Relaxed surfaces of HfSn2Ba3O9 (P4/mmm)

Miller indices refer to the conventional cell with roughly a = 4.1 Å, c = 12.4 Å. A slab's termination, or an adsorbate's site, needn't be the most stable one. Unless it was free, the lattice is the bulk crystal's, which may come from another functional.

A (001) slab (3 Ba, 1 Hf, 9 O and 2 Sn atoms), relaxed in r2SCAN with the first 5 atoms held:
15
Lattice="4.1538 0 0 0 4.1538 0 0 0 26.1415" pbc="T T F"
O 0 0 12.014
Ba 2.077 2.077 12.006
Hf 0 0 14.1
O 2.077 0 14.1
O 0 2.077 14.1
O 0 0 7.905
Ba 2.077 2.077 8.037
Sn 0 0 9.938
O 2.077 0 9.964
O 0 2.077 9.964
O 0 0 16.193
Ba 2.077 2.077 16.248
Sn 0 0 18.207
O 2.077 0 18.217
O 0 2.077 18.217

A (101) slab (18 Ba, 6 Hf, 54 O and 12 Sn atoms), relaxed in r2SCAN:
90
Lattice="8.3076 0 0 0 13.0778 0 0 0 27.6161" pbc="T T F"
O 0 5.992 8.024
O 0 12.887 8.042
O 2.259 7.646 8.416
O 6.049 7.646 8.416
Sn 0 7.804 8.599
Ba 1.94 1.37 8.688
Ba 6.368 1.37 8.688
Sn 4.154 8.01 8.735
O 0 9.7 9.1
O 4.154 3.366 9.229
O 0 3.095 9.266
O 4.154 9.845 9.369
Hf 0 11.77 9.617
Ba 1.976 5.129 9.743
Ba 6.332 5.129 9.743
O 2.113 11.872 9.815
O 6.195 11.872 9.815
Hf 4.154 11.738 10.05
O 4.154 0.696 10.301
O 4.154 7.032 10.481
O 0 7.274 10.581
O 0 0.568 10.677
Sn 4.154 2.649 11.119
Sn 0 2.575 11.218
O 2.078 2.56 11.207
O 6.23 2.56 11.207
Ba 2.007 9.135 11.201
Ba 6.3 9.135 11.201
O 0 4.579 11.823
O 0 11.021 11.781
O 4.154 4.536 11.931
O 4.154 11.195 11.894
Ba 2.028 0.029 12.501
Ba 6.279 0.029 12.501
Sn 0 6.511 12.527
O 2.074 6.536 12.473
Sn 4.154 6.488 12.471
O 6.234 6.536 12.473
O 4.154 1.876 13.091
O 0 8.475 13.146
O 4.154 8.476 13.098
O 0 1.942 13.176
Hf 0 10.457 13.727
Ba 2.077 3.9 13.808
Ba 6.231 3.9 13.808
O 2.077 10.439 13.808
O 6.231 10.439 13.808
Hf 4.154 10.421 13.889
O 4.154 5.858 14.44
O 0 5.925 14.525
O 0 12.402 14.518
O 4.154 12.404 14.47
Sn 0 1.313 15.145
O 2.08 1.264 15.143
Sn 4.154 1.289 15.089
O 6.228 1.264 15.143
Ba 2.126 7.771 15.115
Ba 6.182 7.771 15.115
O 0 3.264 15.686
O 0 9.683 15.722
O 4.154 3.221 15.793
O 4.154 9.858 15.835
O 2.076 5.241 16.409
Sn 4.154 5.225 16.398
O 6.231 5.241 16.409
Ba 2.147 11.743 16.415
Ba 6.161 11.743 16.415
Sn 0 5.152 16.497
O 4.154 7.233 16.939
O 4.154 0.526 17.035
O 0 0.768 17.135
O 0 7.105 17.315
Hf 0 9.141 17.566
O 2.041 9.006 17.801
O 6.267 9.006 17.801
Ba 2.178 2.671 17.874
Ba 6.13 2.671 17.874
Hf 4.154 9.108 17.999
O 0 11.033 18.247
O 0 4.434 18.387
O 4.154 4.705 18.35
O 4.154 11.178 18.516
Ba 2.214 6.43 18.929
Ba 6.094 6.43 18.929
Sn 0 12.869 18.881
Sn 4.154 13.074 19.017
O 1.895 0.154 19.201
O 6.413 0.154 19.201
O 4.154 1.808 19.593
O 4.154 7.992 19.574

A (001) slab (3 Ba, 1 Hf, 9 O and 2 Sn atoms), relaxed in r2SCAN with the first 5 atoms held:
15
Lattice="4.1538 0 0 0 4.1538 0 0 0 26.114" pbc="T T F"
Sn 0 0 12.041
O 2.077 0 12.037
O 0 2.077 12.037
O 0 0 14.1
Ba 2.077 2.077 14.1
O 2.077 0 7.946
O 0 2.077 7.946
Hf 0 0 8.007
Ba 2.077 2.077 9.903
O 0 0 9.977
Sn 0 0 16.182
O 2.077 0 16.159
O 0 2.077 16.159
Ba 2.077 2.077 18.082
O 0 0 18.214

A (100) slab (9 Ba, 3 Hf, 27 O and 6 Sn atoms), relaxed in r2SCAN with the first 15 atoms held:
45
Lattice="4.1538 0 0 0 12.4006 0 0 0 26.1845" pbc="T T F"
Hf 0 0 12.054
O 2.077 0 12.054
O 0 2.087 12.054
Sn 0 4.141 12.054
O 2.077 4.137 12.054
O 0 6.2 12.054
Sn 0 8.259 12.054
O 2.077 8.263 12.054
O 0 10.314 12.054
O 0 0 14.131
Ba 2.077 2.094 14.131
O 0 4.137 14.131
Ba 2.077 6.2 14.131
O 0 8.263 14.131
Ba 2.077 10.307 14.131
O 2.077 0 7.893
O 0 2.098 7.898
O 0 6.2 7.95
O 0 10.303 7.898
Hf 0 0 7.965
Sn 0 4.141 7.966
O 2.077 4.145 7.965
Sn 0 8.259 7.966
O 2.077 8.256 7.965
O 0 0 9.924
Ba 2.077 2.109 9.902
Ba 2.077 6.2 9.933
Ba 2.077 10.292 9.902
O 0 4.128 9.992
O 0 8.273 9.992
O 2.077 0 16.241
O 0 2.076 16.213
Sn 0 4.135 16.223
O 2.077 4.133 16.206
O 0 6.2 16.205
Sn 0 8.265 16.223
O 2.077 8.267 16.206
O 0 10.324 16.213
Hf 0 0 16.265
Ba 2.077 6.2 18.131
Ba 2.077 2.094 18.168
Ba 2.077 10.306 18.168
O 0 0 18.295
O 0 4.134 18.266
O 0 8.267 18.266

A (201) slab (15 Ba, 5 Hf, 45 O and 10 Sn atoms), relaxed in r2SCAN with the first 30 atoms held:
75
Lattice="4.1538 0 0 0 25.1465 0 0 0 27.066" pbc="T T F"
O 0 9.486 11.652
Ba 2.077 22.052 11.651
Hf 0 11.544 11.997
O 2.077 11.544 11.997
O 0 24.117 11.997
Ba 2.077 1.036 12.343
O 0 13.602 12.341
O 0 3.051 12.68
Sn 0 15.628 12.681
O 2.077 15.625 12.68
Ba 2.077 5.086 13.021
O 0 17.659 13.021
O 0 7.12 13.362
Sn 0 19.69 13.361
O 2.077 19.694 13.362
Ba 2.077 9.136 13.699
O 0 21.716 13.7
O 0 11.201 14.045
Hf 0 23.774 14.045
O 2.077 23.774 14.045
O 0 0.686 14.39
Ba 2.077 13.266 14.391
Sn 0 2.712 14.729
O 2.077 2.708 14.729
O 0 15.282 14.729
O 0 4.743 15.069
Ba 2.077 17.316 15.069
Sn 0 6.774 15.409
O 2.077 6.777 15.41
O 0 19.351 15.41
O 0 0.086 8.01
Ba 2.077 1.61 8.289
O 0 3.833 8.64
Ba 2.077 5.635 9.046
O 2.077 19.97 9.094
O 0 7.881 9.287
Sn 0 20.451 9.294
Ba 2.077 9.736 9.7
O 0 22.346 9.73
Hf 0 24.455 9.823
O 0 11.928 10.017
O 2.077 24.497 10.014
O 0 1.353 10.398
Ba 2.077 13.893 10.393
Sn 0 3.37 10.625
O 2.077 3.446 10.659
O 0 15.931 10.667
O 0 5.444 11.002
Ba 2.077 17.869 11.027
Sn 0 7.451 11.273
O 0 19.86 11.256
O 2.077 7.523 11.358
O 0 8.922 15.828
Ba 2.077 21.338 15.829
Hf 0 10.969 15.989
O 0 23.347 16.136
O 2.077 10.785 16.31
Ba 2.077 0.337 16.435
O 0 12.945 16.419
O 0 2.232 16.724
O 2.077 14.899 16.706
Sn 0 14.978 16.714
O 0 16.956 17.092
Ba 2.077 4.303 17.428
O 0 6.698 17.44
O 2.077 18.943 17.377
Sn 0 18.988 17.402
Ba 2.077 8.192 17.631
O 0 20.946 17.833
Hf 0 23.037 18.073
O 2.077 22.981 18.124
O 0 25.01 18.522
O 2.077 1.82 18.741
Sn 0 1.863 18.751
O 0 3.777 19.099

A (001) slab (12 Ba, 4 Hf, 36 O and 8 Sn atoms), relaxed in r2SCAN:
60
Lattice="5.8743 0 0 0 11.7487 0 0 0 28.2006" pbc="T T F"
O 0 0.264 7.899
O 2.937 2.673 7.899
Ba 2.937 0.116 8.02
Ba 0 2.821 8.02
Sn 2.937 3.008 9.863
O 1.361 4.423 9.867
O 4.513 4.423 9.867
O 1.576 10.263 9.867
O 4.298 10.263 9.867
Sn 0 11.678 9.863
O 1.469 1.469 10.049
O 4.406 1.469 10.049
O 1.469 7.343 10.047
O 4.406 7.343 10.047
Sn 0 5.928 10.088
Sn 2.937 8.758 10.088
O 2.937 3.079 11.939
O 0 11.607 11.939
Ba 2.937 0.027 11.957
Ba 0 2.91 11.957
Ba 2.937 5.861 12.021
Ba 0 8.825 12.021
O 0 5.899 12.091
O 2.937 8.786 12.091
O 1.469 1.469 13.998
O 4.406 1.469 13.998
Hf 2.937 2.949 14.024
Hf 0 11.737 14.024
O 1.469 4.406 14.1
O 4.406 4.406 14.1
O 1.469 10.28 14.1
O 4.406 10.28 14.1
Hf 0 5.862 14.177
O 1.469 7.343 14.202
O 4.406 7.343 14.202
Hf 2.937 8.823 14.177
O 0 0.025 16.109
O 2.937 2.912 16.109
Ba 0 2.951 16.179
Ba 2.937 5.901 16.243
Ba 0 8.785 16.243
Ba 2.937 11.735 16.179
O 0 5.733 16.261
O 2.937 8.953 16.261
Sn 0 0.053 18.112
Sn 2.937 2.884 18.112
O 1.469 1.469 18.154
O 4.406 1.469 18.154
O 1.469 7.343 18.151
O 4.406 7.343 18.151
O 1.576 4.389 18.334
O 4.298 4.389 18.334
Sn 0 5.804 18.338
Sn 2.937 8.882 18.338
O 1.361 10.297 18.334
O 4.513 10.297 18.334
Ba 2.937 5.99 20.18
Ba 0 8.695 20.18
O 0 6.138 20.301
O 2.937 8.547 20.301

A (201) slab (30 Ba, 10 Hf, 90 O and 20 Sn atoms), relaxed in r2SCAN:
150
Lattice="8.3076 0 0 0 25.1465 0 0 0 26.0418" pbc="T T F"
O 8.302 6.351 7.925
O 2.256 8.029 8.011
O 6.047 8.044 8.128
Ba 2.067 18.963 8.101
Sn 0.035 8.229 8.238
Sn 4.142 8.451 8.316
O 0.238 20.808 8.342
O 3.919 20.859 8.356
O 0.014 10.203 8.462
O 4.142 10.371 8.645
Ba 6.197 22.598 8.68
Ba 2.07 22.77 8.714
O 6.242 12.286 8.94
O 4.187 24.73 8.918
Hf 0.001 12.276 9.019
O 2.073 12.292 9
O 8.3 24.859 8.951
Hf 4.165 12.355 9.059
Ba 6.246 1.593 9.343
O 8.306 14.294 9.3
O 4.159 14.371 9.296
Ba 2.047 1.622 9.362
O 2.068 16.393 9.461
O 8.293 3.577 9.599
O 4.168 3.764 9.563
Ba 1.969 5.588 9.714
Ba 6.347 5.591 9.71
Sn 4.166 16.307 9.773
O 6.241 16.289 9.832
Sn 8.304 16.266 9.768
O 4.063 18.283 9.833
O 0.088 18.259 9.922
O 4.066 7.786 10.205
O 0.065 8.03 10.261
Sn 4.172 20.357 10.292
Sn 8.281 20.357 10.287
O 6.226 20.449 10.373
O 2.077 20.293 10.466
Ba 6.257 9.841 10.59
Ba 2.066 9.863 10.616
O 0.004 22.393 10.666
O 4.145 22.379 10.746
O 8.282 11.887 10.947
Hf 4.16 24.444 10.934
Hf 8.296 24.44 10.948
O 2.078 24.472 10.944
O 4.192 11.995 10.982
O 6.231 24.444 10.956
O 4.167 1.373 11.267
O 8.293 1.333 11.409
Ba 2.078 14.003 11.351
Ba 6.245 14.009 11.362
Sn 0 3.376 11.613
O 2.076 3.367 11.596
Sn 4.152 3.414 11.566
O 6.23 3.392 11.664
O 0.108 15.872 11.742
O 0.021 5.487 11.791
O 4.046 15.964 11.756
O 4.128 5.453 11.99
Ba 2.056 18.069 12.097
Ba 6.256 18.074 12.06
Sn 4.157 7.449 12.237
Sn 0.001 7.465 12.243
O 6.232 7.521 12.163
O 2.077 7.525 12.346
O 4.2 19.863 12.341
O 8.26 19.97 12.362
O 4.164 9.524 12.581
O 8.299 9.513 12.661
Ba 2.058 22.068 12.689
Ba 6.242 22.081 12.704
Hf 0.005 11.536 13.028
O 2.081 11.548 12.982
Hf 4.159 11.552 13.013
O 0.005 24.061 13.02
O 4.159 24.174 13.022
O 6.234 11.54 13.06
Ba 2.088 1.007 13.338
Ba 6.212 1.02 13.353
O 4.145 13.576 13.381
O 0.01 13.564 13.461
O 4.107 3.118 13.68
O 0.046 3.225 13.7
O 6.231 15.564 13.696
Sn 0.003 15.639 13.805
Sn 4.155 15.623 13.798
Ba 6.21 5.019 13.945
O 2.078 15.567 13.879
Ba 2.103 5.014 13.981
O 8.281 17.635 14.052
O 8.2 7.124 14.286
O 4.262 7.216 14.3
O 4.175 17.601 14.251
O 2.076 19.696 14.378
Sn 4.154 19.713 14.429
O 6.229 19.721 14.446
Sn 8.306 19.674 14.476
O 4.139 21.755 14.633
Ba 2.091 9.079 14.68
Ba 6.231 9.085 14.69
O 0.013 21.715 14.775
O 0.038 11.093 15.06
O 4.128 11.201 15.094
Hf 0.007 23.791 15.108
O 2.077 23.79 15.086
Hf 4.142 23.795 15.094
O 6.231 23.762 15.098
O 8.299 0.71 15.296
O 4.158 0.695 15.376
Ba 6.22 13.225 15.425
Ba 2.104 13.247 15.452
O 6.23 2.795 15.576
O 2.072 2.639 15.669
Sn 0.018 2.731 15.75
Sn 4.127 2.731 15.754
O 4.219 15.059 15.781
O 8.22 15.302 15.836
O 4.242 4.829 16.12
O 8.217 4.806 16.209
O 2.087 6.799 16.21
Sn 0.012 6.781 16.269
Sn 4.151 6.823 16.274
Ba 2.193 17.497 16.331
Ba 6.123 17.5 16.328
O 4.139 19.511 16.442
O 0.014 19.325 16.478
O 6.222 6.695 16.581
O 0.005 8.717 16.746
O 4.152 8.794 16.742
Ba 2.092 21.495 16.698
Ba 6.201 21.466 16.68
Hf 0.012 10.733 16.983
Hf 4.154 10.812 17.023
O 6.227 10.796 17.042
O 2.088 10.802 17.102
O 4.146 23.375 17.091
O 0.033 23.505 17.124
Ba 6.224 0.319 17.328
Ba 2.043 0.49 17.361
O 8.296 12.717 17.397
O 4.168 12.885 17.58
O 8.073 2.23 17.685
O 4.392 2.28 17.7
Sn 8.296 14.637 17.726
Sn 4.189 14.859 17.803
Ba 6.221 4.125 17.941
O 1.894 15.045 17.913
O 6.41 15.059 18.031
O 4.149 16.737 18.117
